Relaxed structures from a DFT study of these cases:
- bis(ethylcyclopentadienyl)ruthenium adsorbed on a full inhibitor layer of acetylacetone (enol) (bound by Hacac → C5H7O2* + ½ H2; 2.7 per nm²) on bare Cu(111)
- the reaction Ru(EtCp)2 → C14H17Ru* + H* (by C-H scission; Ru(EtCp)2 = bis(ethylcyclopentadienyl)ruthenium) at a full inhibitor layer of acetylacetone (enol) (bound by Hacac → C5H7O2* + ½ H2; 2.7 per nm²) on bare Cu(111)
- bis(ethylcyclopentadienyl)ruthenium adsorbed on a full inhibitor layer of acetylacetone (enol) (bound by Hacac → C5H7O2* + ½ H2; 2.7 per nm²), less one molecule per cell, on bare Cu(111)
- the reaction Ru(EtCp)2 → C14H17Ru* + H* (by C-H scission; Ru(EtCp)2 = bis(ethylcyclopentadienyl)ruthenium) at a full inhibitor layer of acetylacetone (enol) (bound by Hacac → C5H7O2* + ½ H2; 2.7 per nm²), less one molecule per cell, on bare Cu(111)

They can include metastable forms and reference structures, such as a clean host or a free molecule. Learned potentials proposed many of the starting structures, and made any amorphous part.

A slab (C29Cu108H39O6Ru), relaxed in r2SCAN+rVV10 with the first 54 atoms held:
183
Lattice="13.0813 0 0 -6.5407 11.3288 0 0 0 27.5" pbc="T T F"
Cu 2.907 0 6
Cu 7.267 0 6
Cu 11.628 0 6
Cu 0.727 1.259 6
Cu 5.087 1.259 6
Cu 9.448 1.259 6
Cu -1.454 2.518 6
Cu 2.907 2.518 6
Cu 7.267 2.518 6
Cu 0.727 3.776 6
Cu 5.087 3.776 6
Cu 9.448 3.776 6
Cu -1.454 5.035 6
Cu 2.907 5.035 6
Cu 7.267 5.035 6
Cu -3.634 6.294 6
Cu 0.727 6.294 6
Cu 5.087 6.294 6
Cu -1.454 7.553 6
Cu 2.907 7.553 6
Cu 7.267 7.553 6
Cu -3.634 8.811 6
Cu 0.727 8.811 6
Cu 5.087 8.811 6
Cu -5.814 10.07 6
Cu -1.453 10.07 6
Cu 2.907 10.07 6
Cu 1.454 0 8.055
Cu 5.814 0 8.055
Cu 10.174 0 8.055
Cu -0.727 1.259 8.055
Cu 3.634 1.259 8.055
Cu 7.994 1.259 8.055
Cu 1.454 2.518 8.055
Cu 5.814 2.518 8.055
Cu 10.174 2.518 8.055
Cu -0.727 3.776 8.055
Cu 3.634 3.776 8.055
Cu 7.994 3.776 8.055
Cu -2.907 5.035 8.055
Cu 1.454 5.035 8.055
Cu 5.814 5.035 8.055
Cu -0.727 6.294 8.055
Cu 3.634 6.294 8.055
Cu 7.994 6.294 8.055
Cu -2.907 7.553 8.055
Cu 1.454 7.553 8.055
Cu 5.814 7.553 8.055
Cu -5.087 8.811 8.055
Cu -0.727 8.811 8.055
Cu 3.634 8.811 8.055
Cu -2.907 10.07 8.055
Cu 1.454 10.07 8.055
Cu 5.814 10.07 8.055
Cu 6.547 1.239 10.115
Cu 2.173 1.26 10.089
Cu 10.909 1.254 10.09
Cu -0.015 2.511 10.109
Cu 4.344 2.497 10.104
Cu 8.692 2.517 10.086
Cu 10.882 3.74 10.1
Cu 2.18 3.764 10.097
Cu 6.534 3.76 10.086
Cu 0.012 5.035 10.078
Cu 4.359 5.031 10.072
Cu 8.715 5.033 10.113
Cu -2.196 6.301 10.09
Cu 2.176 6.302 10.13
Cu 6.537 6.292 10.12
Cu 0.016 7.55 10.111
Cu 4.338 7.546 10.104
Cu 2.149 8.783 10.132
Cu 6.515 8.787 10.106
Cu -4.36 10.031 10.103
Cu 4.345 10.05 10.066
Cu -6.53 11.322 10.077
Cu -2.172 11.301 10.088
Cu 2.165 11.296 10.056
Cu 8.72 7.544 10.178
Cu -2.197 8.801 10.16
Cu -0.014 10.024 10.152
Cu 9.429 1.219 12.005
Cu -1.456 4.989 12.009
Cu 0.702 1.188 12.114
Cu 5.078 1.243 12.126
Cu 9.466 3.719 12.116
Cu 0.729 3.804 12.084
Cu 5.043 3.771 12.101
Cu 2.932 5.047 12.103
Cu 7.197 5.043 12.106
Cu 5.043 6.281 12.138
Cu -1.38 7.541 12.101
Cu 2.906 10.071 12.087
Cu 7.235 10.071 12.088
Cu -3.636 11.324 12.059
Cu 5.095 11.288 12.056
Cu 7.206 2.449 12.159
Cu 2.948 2.502 12.17
Cu 11.627 2.477 12.222
Cu 9.464 6.238 12.176
Cu 0.758 6.282 12.176
Cu 7.166 7.513 12.175
Cu 5.036 8.811 12.175
Cu -1.447 10.106 12.21
Cu 0.727 11.295 12.163
Cu 2.938 7.58 12.251
Cu -3.596 8.823 12.253
Cu 0.759 8.818 12.38
O 7.97 3.747 13.646
O 1.411 2.472 13.664
O 8.145 8.24 13.77
H 10.137 0.833 13.953
C -0.266 7.228 14.005
O -3.119 5.789 14.113
H -1.363 7.268 14.064
O -1.439 2.807 14.249
H -0.082 4.985 14.154
O -2.488 9.502 14.172
C 0.392 5.959 14.264
Ru 2.44 9.363 14.438
H 2.892 4.624 14.64
C 9.805 0.086 14.666
H 3.087 0.768 14.73
C 0.48 8.242 14.777
H 7.623 0.536 14.917
C 1.403 2.032 14.883
H 5.609 3.85 14.936
C 7.713 3.981 14.894
C 7.974 8.456 15.019
H 6.407 2.305 15.124
C 1.52 6.172 15.069
H 5.854 8.25 15.06
H -0.094 9.054 15.195
H 5.191 10.425 15.18
C 1.95 11.298 15.222
H 3.457 2.376 15.313
C 9.657 5.504 15.301
C -2.933 9.626 15.348
C 2.726 1.565 15.392
C -1.036 2.411 15.374
C 6.463 3.356 15.423
C 4.131 10.531 15.365
C 2.445 5.1 15.53
H 6.747 6.802 15.481
C 1.548 7.544 15.455
C 6.728 7.888 15.616
C 0.28 1.991 15.692
C 8.521 4.76 15.705
C -4.188 9.161 15.795
H 4.206 6.277 15.933
H -1.386 11.007 15.889
H 1.855 4.309 16.01
H 10.042 2.524 16.132
H -1.51 5.54 16.224
H -2.349 7.08 16.265
C 2.041 10.378 16.312
H 2.676 1.201 16.417
C -2.489 6.003 16.374
H 1.959 7.804 16.418
C 3.389 9.906 16.412
C -2.024 10.265 16.373
C 11.053 2.409 16.513
H 6.368 3.451 16.504
C 3.56 5.563 16.45
H 0.433 1.634 16.703
H 6.629 8.123 16.674
H 4.174 4.719 16.769
H 8.288 4.763 16.762
H -4.431 9.309 16.839
H -1.378 9.492 16.804
H 1.221 10.081 16.951
H 11.129 1.489 17.096
H 4.244 8.077 17.119
H -1.812 3.243 17.188
H -2.581 10.722 17.191
H -2.845 5.78 17.379
H 3.167 6.042 17.351
C 3.965 9.058 17.508
H 4.903 9.525 17.829
H 2.129 8.367 18.466
C 3.052 8.893 18.718
H 2.774 9.863 19.136
H 3.553 8.319 19.499

A slab (C29Cu108H39O6Ru), relaxed in r2SCAN+rVV10 with the first 54 atoms held:
183
Lattice="13.0813 0 0 -6.5407 11.3288 0 0 0 27.5" pbc="T T F"
Cu 2.907 0 6
Cu 7.267 0 6
Cu 11.628 0 6
Cu 0.727 1.259 6
Cu 5.087 1.259 6
Cu 9.448 1.259 6
Cu -1.454 2.518 6
Cu 2.907 2.518 6
Cu 7.267 2.518 6
Cu 0.727 3.776 6
Cu 5.087 3.776 6
Cu 9.448 3.776 6
Cu -1.454 5.035 6
Cu 2.907 5.035 6
Cu 7.267 5.035 6
Cu -3.634 6.294 6
Cu 0.727 6.294 6
Cu 5.087 6.294 6
Cu -1.454 7.553 6
Cu 2.907 7.553 6
Cu 7.267 7.553 6
Cu -3.634 8.811 6
Cu 0.727 8.811 6
Cu 5.087 8.811 6
Cu -5.814 10.07 6
Cu -1.453 10.07 6
Cu 2.907 10.07 6
Cu 1.454 0 8.055
Cu 5.814 0 8.055
Cu 10.174 0 8.055
Cu -0.727 1.259 8.055
Cu 3.634 1.259 8.055
Cu 7.994 1.259 8.055
Cu 1.454 2.518 8.055
Cu 5.814 2.518 8.055
Cu 10.174 2.518 8.055
Cu -0.727 3.776 8.055
Cu 3.634 3.776 8.055
Cu 7.994 3.776 8.055
Cu -2.907 5.035 8.055
Cu 1.454 5.035 8.055
Cu 5.814 5.035 8.055
Cu -0.727 6.294 8.055
Cu 3.634 6.294 8.055
Cu 7.994 6.294 8.055
Cu -2.907 7.553 8.055
Cu 1.454 7.553 8.055
Cu 5.814 7.553 8.055
Cu -5.087 8.811 8.055
Cu -0.727 8.811 8.055
Cu 3.634 8.811 8.055
Cu -2.907 10.07 8.055
Cu 1.454 10.07 8.055
Cu 5.814 10.07 8.055
Cu 8.731 0.007 10.121
Cu 2.172 1.228 10.141
Cu 6.54 1.255 10.092
Cu 10.888 1.255 10.13
Cu -0.006 2.506 10.085
Cu 4.351 2.504 10.07
Cu 8.721 2.5 10.135
Cu 2.172 3.765 10.077
Cu 6.54 3.77 10.083
Cu 10.891 3.761 10.111
Cu 0.004 5.044 10.085
Cu 4.34 5.026 10.076
Cu 8.715 5.028 10.123
Cu -2.204 6.292 10.129
Cu 2.176 6.29 10.121
Cu 6.542 6.294 10.111
Cu 0.002 7.535 10.087
Cu 4.324 7.541 10.091
Cu 8.716 7.53 10.141
Cu -2.182 8.791 10.11
Cu 2.18 8.796 10.094
Cu 6.542 8.802 10.079
Cu -4.36 10.058 10.114
Cu 0.007 10.057 10.06
Cu 4.349 10.075 10.103
Cu -2.203 11.316 10.09
Cu 6.529 11.325 10.115
Cu 0.773 1.276 12.147
Cu 5.071 1.263 12.089
Cu 2.906 2.53 12.12
Cu 7.2 2.452 12.114
Cu -1.452 2.571 12.129
Cu 0.751 3.798 12.096
Cu 5.023 3.769 12.084
Cu 9.5 3.76 12.139
Cu -1.417 5.022 12.098
Cu 2.888 5.019 12.148
Cu 7.19 5.06 12.12
Cu 5.046 6.27 12.086
Cu -1.384 7.53 12.146
Cu -3.538 8.781 12.125
Cu 0.726 8.84 12.113
Cu 5.045 8.783 12.069
Cu 2.869 10.017 12.144
Cu -1.423 10.074 12.065
Cu 7.236 10.078 12.095
Cu 0.701 11.308 12.099
Cu 9.448 1.204 12.237
Cu 9.458 6.246 12.243
Cu 0.738 6.278 12.206
Cu 7.201 7.517 12.151
Cu 5.042 11.235 12.15
Cu -3.624 11.325 12.219
Cu 2.861 7.526 12.251
O -0.721 1.261 13.606
O 7.882 3.69 13.578
O -5.008 8.824 13.596
H 4.001 7.422 13.911
H -1.868 7.354 14.192
O -3.098 10.955 14.161
O 9.513 1.159 14.266
O 9.366 6.037 14.328
Ru 1.195 7.753 14.327
H -0.845 9.827 14.647
H 5.62 2.903 14.763
C 7.583 3.68 14.844
H 0.194 4.681 14.832
H 4.337 4.891 14.846
C -0.984 7.601 14.775
C 3.365 7.593 14.807
H 1.434 0.866 14.94
C -0.622 1.35 14.902
H 6.875 1.684 14.863
C 7.945 8.865 14.892
H 3.49 9.845 14.917
H 6.841 7.045 15.001
H 1.096 2.575 15.075
C -0.495 8.902 15.082
H 2.649 4.817 15.231
H 5.888 8.512 15.163
C 6.574 2.661 15.251
H -1.469 4.949 15.257
C -3.346 10.572 15.335
C 10.012 1.094 15.415
C 0.76 1.585 15.408
C 6.839 8.045 15.446
C 3.531 8.902 15.446
C 9.016 5.64 15.465
C -0.229 6.645 15.546
C 3.618 5.13 15.646
C -0.445 5.162 15.583
C 8.135 4.559 15.749
C -4.33 9.633 15.716
C 11.384 1.23 15.756
C 3.613 6.606 15.865
H 4.883 0.357 16.035
C 0.494 8.774 16.109
H 8.172 0.366 16.222
H 6.424 2.618 16.329
H -3.007 7.273 16.39
C 0.641 7.392 16.404
C -2.561 11.234 16.442
H 0.831 1.521 16.493
H 6.858 7.977 16.532
C 9.062 0.887 16.57
H 1.047 9.574 16.572
H 3.898 3.241 16.666
C -3.523 6.361 16.678
H 11.61 1.23 16.815
H 7.856 4.431 16.788
C 3.775 8.703 16.783
H -4.483 9.507 16.781
H 3.371 0.703 16.88
C 3.935 4.31 16.887
H 8.756 1.864 16.957
H -0.511 3.523 16.991
C -0.176 4.559 16.958
C 3.841 7.292 17.035
H 1.339 6.978 17.113
H 0.889 4.579 17.196
H -2.825 5.704 17.205
H -2.307 10.533 17.239
H 4.932 4.544 17.269
H 9.527 0.332 17.383
H 8.752 6.595 17.376
H 3.911 9.474 17.531
H 3.22 4.513 17.689
H -0.698 5.112 17.743
H 4.022 6.845 18.005

A slab (C29Cu108H39O6Ru), relaxed in r2SCAN+rVV10 with the first 54 atoms held:
183
Lattice="13.0813 0 0 -6.5407 11.3288 0 0 0 27.5" pbc="T T F"
Cu 2.907 0 6
Cu 7.267 0 6
Cu 11.628 0 6
Cu 0.727 1.259 6
Cu 5.087 1.259 6
Cu 9.448 1.259 6
Cu -1.454 2.518 6
Cu 2.907 2.518 6
Cu 7.267 2.518 6
Cu 0.727 3.776 6
Cu 5.087 3.776 6
Cu 9.448 3.776 6
Cu -1.454 5.035 6
Cu 2.907 5.035 6
Cu 7.267 5.035 6
Cu -3.634 6.294 6
Cu 0.727 6.294 6
Cu 5.087 6.294 6
Cu -1.454 7.553 6
Cu 2.907 7.553 6
Cu 7.267 7.553 6
Cu -3.634 8.811 6
Cu 0.727 8.811 6
Cu 5.087 8.811 6
Cu -5.814 10.07 6
Cu -1.453 10.07 6
Cu 2.907 10.07 6
Cu 1.454 0 8.055
Cu 5.814 0 8.055
Cu 10.174 0 8.055
Cu -0.727 1.259 8.055
Cu 3.634 1.259 8.055
Cu 7.994 1.259 8.055
Cu 1.454 2.518 8.055
Cu 5.814 2.518 8.055
Cu 10.174 2.518 8.055
Cu -0.727 3.776 8.055
Cu 3.634 3.776 8.055
Cu 7.994 3.776 8.055
Cu -2.907 5.035 8.055
Cu 1.454 5.035 8.055
Cu 5.814 5.035 8.055
Cu -0.727 6.294 8.055
Cu 3.634 6.294 8.055
Cu 7.994 6.294 8.055
Cu -2.907 7.553 8.055
Cu 1.454 7.553 8.055
Cu 5.814 7.553 8.055
Cu -5.087 8.811 8.055
Cu -0.727 8.811 8.055
Cu 3.634 8.811 8.055
Cu -2.907 10.07 8.055
Cu 1.454 10.07 8.055
Cu 5.814 10.07 8.055
Cu 8.728 0.002 10.11
Cu 2.164 1.235 10.122
Cu 10.889 1.249 10.13
Cu 6.542 1.257 10.09
Cu -0.009 2.502 10.081
Cu 4.348 2.5 10.063
Cu 8.726 2.497 10.134
Cu 2.173 3.77 10.073
Cu 6.543 3.776 10.089
Cu 10.89 3.76 10.103
Cu 0.007 5.04 10.082
Cu 4.35 5.038 10.095
Cu 8.707 5.031 10.13
Cu -2.206 6.297 10.129
Cu 2.175 6.294 10.124
Cu 6.529 6.292 10.089
Cu 0.003 7.53 10.09
Cu 4.322 7.529 10.124
Cu -2.18 8.802 10.118
Cu 2.178 8.775 10.106
Cu 6.527 8.784 10.101
Cu -4.364 10.052 10.089
Cu -0.006 10.057 10.075
Cu 4.354 10.06 10.104
Cu -2.188 11.307 10.085
Cu 6.528 11.324 10.11
Cu 8.699 7.527 10.152
Cu 2.906 0.025 12.135
Cu 0.768 1.266 12.149
Cu 5.077 1.276 12.086
Cu 2.902 2.519 12.121
Cu 7.214 2.461 12.117
Cu -1.447 2.561 12.12
Cu 5.025 3.742 12.075
Cu 0.749 3.786 12.088
Cu 9.516 3.765 12.136
Cu -1.416 5.014 12.086
Cu 2.887 4.99 12.127
Cu 7.185 5.066 12.138
Cu -1.386 7.55 12.139
Cu -3.572 8.785 12.103
Cu 0.719 8.838 12.118
Cu 5.013 8.785 12.121
Cu 2.868 10.032 12.094
Cu -1.407 10.087 12.134
Cu 7.24 10.06 12.078
Cu 5.051 11.237 12.148
Cu 0.711 11.319 12.095
Cu 9.458 1.207 12.245
Cu -3.591 6.255 12.236
Cu 0.72 6.263 12.192
Cu 5.04 6.272 12.183
Cu 7.19 7.519 12.198
Cu 2.887 7.473 12.346
H 6.462 6.271 13.14
O -0.717 1.244 13.626
O 7.976 3.673 13.576
O -4.962 8.879 13.661
O -2.761 10.581 13.878
H -2.039 8.046 14.163
O 9.507 1.037 14.294
O 9.342 6.12 14.276
C 3.14 7.574 14.288
Ru 1.024 7.706 14.348
H 2.829 9.838 14.358
H 4.733 5.074 14.536
H -1.086 5.57 14.622
H 5.763 2.822 14.717
H 0.95 2.907 14.802
C 7.672 3.693 14.839
H 3.044 4.777 14.797
C -1.187 7.793 14.784
C -0.652 1.537 14.891
H 7.066 1.667 14.913
C 2.994 8.901 14.884
C -5.14 9.204 14.897
H 5.843 8.987 15.034
H 1.433 1.248 15.089
C -0.702 6.483 15.058
C -3.204 10.766 15.061
C 6.704 2.641 15.254
C 3.918 5.266 15.255
C 3.681 6.735 15.334
C 10.016 1.103 15.439
H 3.812 1.463 15.369
C 0.685 1.998 15.359
C 8.973 5.759 15.418
H 6.731 7.532 15.406
C 6.742 8.618 15.546
C -0.434 8.709 15.577
H -0.545 9.781 15.575
C -4.31 10.088 15.591
C 8.159 4.633 15.723
H 5.098 0.374 15.835
C 11.361 1.426 15.756
C 4.015 0.505 15.865
H 1.306 4.701 16.127
C 0.277 6.561 16.103
C 3.488 8.838 16.208
H 8.323 0.151 16.346
H 6.512 2.63 16.325
H -3.461 7.609 16.305
H 0.719 2.194 16.43
C 0.433 7.937 16.421
H 4.312 3.52 16.475
C 3.894 7.526 16.471
C 9.101 0.864 16.619
C 4.273 4.604 16.581
C -3.647 6.578 16.601
H 6.664 8.861 16.604
H -4.582 10.305 16.616
H 11.577 1.59 16.805
H 7.866 4.518 16.759
C 0.869 5.407 16.835
H 3.67 0.552 16.897
H 8.625 1.808 16.895
H 5.252 4.941 16.932
H 3.585 9.677 16.884
H -2.701 6.166 16.966
H -0.971 4.271 17.063
H 1.135 8.327 17.144
H 3.544 4.835 17.358
H 8.716 6.543 17.42
H 4.266 7.167 17.423
H 9.648 0.503 17.49
H 1.683 5.776 17.461
C -0.18 4.691 17.689
H 0.271 3.873 18.256
H -0.64 5.38 18.401

A slab (C29Cu108H39O6Ru), relaxed in r2SCAN+rVV10 with the first 54 atoms held:
183
Lattice="13.0813 0 0 -6.5407 11.3288 0 0 0 27.5" pbc="T T F"
Cu 2.907 0 6
Cu 7.267 0 6
Cu 11.628 0 6
Cu 0.727 1.259 6
Cu 5.087 1.259 6
Cu 9.448 1.259 6
Cu -1.454 2.518 6
Cu 2.907 2.518 6
Cu 7.267 2.518 6
Cu 0.727 3.776 6
Cu 5.087 3.776 6
Cu 9.448 3.776 6
Cu -1.454 5.035 6
Cu 2.907 5.035 6
Cu 7.267 5.035 6
Cu -3.634 6.294 6
Cu 0.727 6.294 6
Cu 5.087 6.294 6
Cu -1.454 7.553 6
Cu 2.907 7.553 6
Cu 7.267 7.553 6
Cu -3.634 8.811 6
Cu 0.727 8.811 6
Cu 5.087 8.811 6
Cu -5.814 10.07 6
Cu -1.453 10.07 6
Cu 2.907 10.07 6
Cu 1.454 0 8.055
Cu 5.814 0 8.055
Cu 10.174 0 8.055
Cu -0.727 1.259 8.055
Cu 3.634 1.259 8.055
Cu 7.994 1.259 8.055
Cu 1.454 2.518 8.055
Cu 5.814 2.518 8.055
Cu 10.174 2.518 8.055
Cu -0.727 3.776 8.055
Cu 3.634 3.776 8.055
Cu 7.994 3.776 8.055
Cu -2.907 5.035 8.055
Cu 1.454 5.035 8.055
Cu 5.814 5.035 8.055
Cu -0.727 6.294 8.055
Cu 3.634 6.294 8.055
Cu 7.994 6.294 8.055
Cu -2.907 7.553 8.055
Cu 1.454 7.553 8.055
Cu 5.814 7.553 8.055
Cu -5.087 8.811 8.055
Cu -0.727 8.811 8.055
Cu 3.634 8.811 8.055
Cu -2.907 10.07 8.055
Cu 1.454 10.07 8.055
Cu 5.814 10.07 8.055
Cu 8.726 0.005 10.116
Cu 2.177 1.221 10.136
Cu 10.893 1.249 10.128
Cu 6.537 1.252 10.109
Cu -0.007 2.505 10.074
Cu 4.36 2.493 10.073
Cu 8.729 2.497 10.14
Cu 2.176 3.764 10.07
Cu 6.554 3.769 10.094
Cu 10.892 3.761 10.108
Cu 4.355 5.037 10.097
Cu 8.71 5.03 10.131
Cu 0.007 5.05 10.09
Cu -2.206 6.287 10.116
Cu 2.171 6.289 10.111
Cu 6.523 6.27 10.065
Cu 0.002 7.536 10.088
Cu 4.337 7.528 10.112
Cu 8.704 7.526 10.118
Cu -2.175 8.799 10.081
Cu 2.178 8.772 10.099
Cu 6.526 8.797 10.102
Cu -4.367 10.071 10.117
Cu -0.001 10.062 10.06
Cu 4.348 10.054 10.114
Cu -2.212 11.316 10.127
Cu 6.532 11.32 10.107
Cu 5.083 1.248 12.147
Cu 0.778 1.301 12.095
Cu 2.91 2.524 12.098
Cu 7.222 2.454 12.136
Cu -1.446 2.574 12.125
Cu 5.044 3.739 12.066
Cu 0.748 3.818 12.087
Cu 9.517 3.778 12.141
Cu -1.415 5.034 12.096
Cu 2.891 4.993 12.106
Cu 7.2 5.063 12.145
Cu 7.242 7.509 12.12
Cu -1.426 7.553 12.109
Cu -3.6 8.772 12.072
Cu 0.703 8.841 12.103
Cu 5.031 8.773 12.142
Cu -1.448 10.046 12.083
Cu 2.844 10.021 12.107
Cu 7.213 9.97 12.109
Cu 5.047 11.234 12.129
Cu 0.696 11.303 12.113
Cu 9.459 1.204 12.242
Cu -3.607 6.287 12.239
Cu 0.721 6.318 12.226
Cu 5.068 6.283 12.192
Cu 2.968 0 12.326
Cu 2.91 7.469 12.254
H 6.518 6.321 13.124
O -0.635 1.206 13.569
O 7.978 3.688 13.6
O -4.858 10.425 13.756
C 3.405 7.518 14.158
O 9.633 1.055 14.286
O 9.391 6.121 14.273
H -1.618 7.051 14.302
H 3.363 9.8 14.309
O 3.973 0.5 14.445
H 3.035 4.807 14.427
Ru 1.333 7.944 14.351
H 4.777 4.775 14.462
H -0.127 4.749 14.721
H 1.625 1.234 14.83
H 5.783 2.764 14.811
H 7.198 8.168 14.843
C 3.432 8.832 14.801
H -1.086 9.65 14.758
C -0.503 1.382 14.852
H 0.993 2.853 14.931
C 7.667 3.74 14.862
C -0.797 7.446 14.888
H 7.152 1.698 14.988
C 3.9 5.11 15.042
C -4.821 10.008 14.976
C 3.911 6.595 15.147
H 6.193 9.575 15.098
C -0.563 8.812 15.19
C 0.845 1.832 15.3
C 6.75 2.66 15.318
C 10.161 1.023 15.424
C 8.92 5.849 15.403
C 7.142 9.118 15.391
C 0.148 6.643 15.621
C -2.758 11.272 15.556
C 11.534 1.205 15.736
C 8.106 4.729 15.72
C 0.167 5.159 15.695
H 1.192 4.83 15.883
C -3.82 10.383 15.859
C 3.996 8.674 16.092
C 0.512 8.872 16.124
H 3.751 3.285 16.186
H -3.413 7.709 16.159
H 5.758 0.314 16.281
H 8.344 0.315 16.297
C 4.299 7.325 16.283
H 0.96 1.819 16.384
H 6.593 2.662 16.395
C 3.877 4.356 16.365
C 0.928 7.538 16.423
H -1.806 4.747 16.499
C -3.825 6.779 16.544
H 7.132 8.918 16.46
H 0.943 9.768 16.54
C 9.241 0.843 16.609
C 4.745 0.266 16.677
H 7.772 4.656 16.748
H 11.776 1.271 16.789
C -0.762 4.625 16.788
H 4.212 9.48 16.781
H 4.81 4.497 16.917
H -3.874 9.992 16.866
H 8.945 1.829 16.981
H -0.594 3.562 16.95
H 3.06 4.696 17.005
H 4.506 1.255 17.079
H 1.741 7.257 17.077
H -3.082 6.314 17.198
H 4.685 6.894 17.199
H 8.373 6.981 17.152
H 9.727 0.31 17.426
H -1.843 10.868 17.488
H -0.597 5.149 17.733

A slab (C15Cu108H21O6), relaxed in r2SCAN+rVV10 with the first 54 atoms held:
150
Lattice="13.0813 0 0 -6.5407 11.3288 0 0 0 25" pbc="T T F"
Cu 2.907 0 6
Cu 7.267 0 6
Cu 11.628 0 6
Cu 0.727 1.259 6
Cu 5.087 1.259 6
Cu 9.448 1.259 6
Cu -1.454 2.518 6
Cu 2.907 2.518 6
Cu 7.267 2.518 6
Cu 0.727 3.776 6
Cu 5.087 3.776 6
Cu 9.448 3.776 6
Cu -1.454 5.035 6
Cu 2.907 5.035 6
Cu 7.267 5.035 6
Cu -3.634 6.294 6
Cu 0.727 6.294 6
Cu 5.087 6.294 6
Cu -1.454 7.553 6
Cu 2.907 7.553 6
Cu 7.267 7.553 6
Cu -3.634 8.811 6
Cu 0.727 8.811 6
Cu 5.087 8.811 6
Cu -5.814 10.07 6
Cu -1.453 10.07 6
Cu 2.907 10.07 6
Cu 1.454 0 8.056
Cu 5.814 0 8.056
Cu 10.174 0 8.056
Cu -0.727 1.259 8.056
Cu 3.634 1.259 8.056
Cu 7.994 1.259 8.056
Cu 1.454 2.518 8.056
Cu 5.814 2.518 8.056
Cu 10.174 2.518 8.056
Cu -0.727 3.776 8.056
Cu 3.634 3.776 8.056
Cu 7.994 3.776 8.056
Cu -2.907 5.035 8.056
Cu 1.454 5.035 8.056
Cu 5.814 5.035 8.056
Cu -0.727 6.294 8.056
Cu 3.634 6.294 8.056
Cu 7.994 6.294 8.056
Cu -2.907 7.553 8.056
Cu 1.454 7.553 8.056
Cu 5.814 7.553 8.056
Cu -5.087 8.811 8.056
Cu -0.727 8.811 8.056
Cu 3.634 8.811 8.056
Cu -2.907 10.07 8.056
Cu 1.454 10.07 8.056
Cu 5.814 10.07 8.056
Cu 8.725 0 10.111
Cu 2.176 1.235 10.132
Cu 6.524 1.25 10.143
Cu 10.888 1.242 10.115
Cu -0.005 2.51 10.076
Cu 4.366 2.484 10.103
Cu 2.182 3.77 10.067
Cu 6.541 3.756 10.096
Cu 10.884 3.767 10.135
Cu -0.026 5.03 10.103
Cu 4.351 5.022 10.082
Cu 8.713 5.005 10.104
Cu -2.186 6.273 10.099
Cu 2.172 6.281 10.089
Cu 6.526 6.272 10.09
Cu -0.006 7.539 10.089
Cu 4.35 7.538 10.082
Cu 8.698 7.543 10.069
Cu -2.19 8.798 10.07
Cu 2.171 8.793 10.085
Cu 6.537 8.817 10.11
Cu -4.37 10.073 10.128
Cu 0 10.054 10.073
Cu 4.357 10.064 10.109
Cu -2.2 11.316 10.129
Cu 6.535 11.319 10.134
Cu 8.724 2.501 10.165
Cu 0.768 1.31 12.121
Cu -1.444 2.526 12.076
Cu 2.901 2.568 12.093
Cu 0.764 3.82 12.084
Cu 5.046 3.781 12.1
Cu 2.905 5.044 12.14
Cu 7.219 5.058 12.117
Cu 0.738 6.302 12.14
Cu 5.061 6.277 12.134
Cu 9.427 6.324 12.079
Cu -1.443 7.541 12.133
Cu 2.897 7.522 12.14
Cu 7.247 7.508 12.119
Cu -3.607 8.746 12.08
Cu 5.059 8.748 12.132
Cu 0.728 8.778 12.139
Cu -1.43 9.993 12.081
Cu 2.885 9.991 12.121
Cu 0.708 11.263 12.11
Cu 5.084 1.233 12.228
Cu 9.439 1.192 12.201
Cu 7.198 2.463 12.174
Cu 9.455 3.782 12.194
Cu -1.408 5.068 12.195
Cu 7.235 9.975 12.189
Cu 5.05 11.219 12.158
Cu -3.642 11.295 12.213
O -0.684 1.298 13.603
O 7.955 3.663 13.747
O 4.034 0.587 13.946
O -2.424 4.33 13.886
O -4.923 10.573 13.908
O 9.577 1.06 14.177
H 0.923 3.031 14.83
H 7.757 8.049 14.842
C -0.64 1.613 14.867
C 7.91 4.19 14.919
C -4.462 9.977 14.944
H -0.186 10.904 14.873
C -2.761 4.826 15.014
H 5.966 5.009 15.031
C -2.281 11.181 14.97
H 1.467 1.388 15.096
H -1.43 6.455 15.168
C 10.007 1.235 15.342
C 0.681 2.099 15.361
H 6.036 3.304 15.415
C 7.764 8.901 15.536
C -3.21 10.272 15.497
C 6.56 4.252 15.56
C 9.026 4.742 15.552
H 6.732 9.252 15.61
C -0.923 11.3 15.586
H 5.862 1.024 15.731
C 11.344 1.541 15.704
H -0.787 4.948 15.794
C -1.688 5.563 15.752
H 8.117 1.698 16.212
C 8.993 1.094 16.449
H 0.684 2.285 16.434
H -2.912 9.715 16.375
H 8.666 0.051 16.484
H 8.87 5.18 16.529
H 8.123 8.565 16.507
H -0.834 10.761 16.528
H 6.604 4.509 16.617
H 11.522 1.762 16.748
H -1.99 5.859 16.755
H 9.384 1.378 17.424
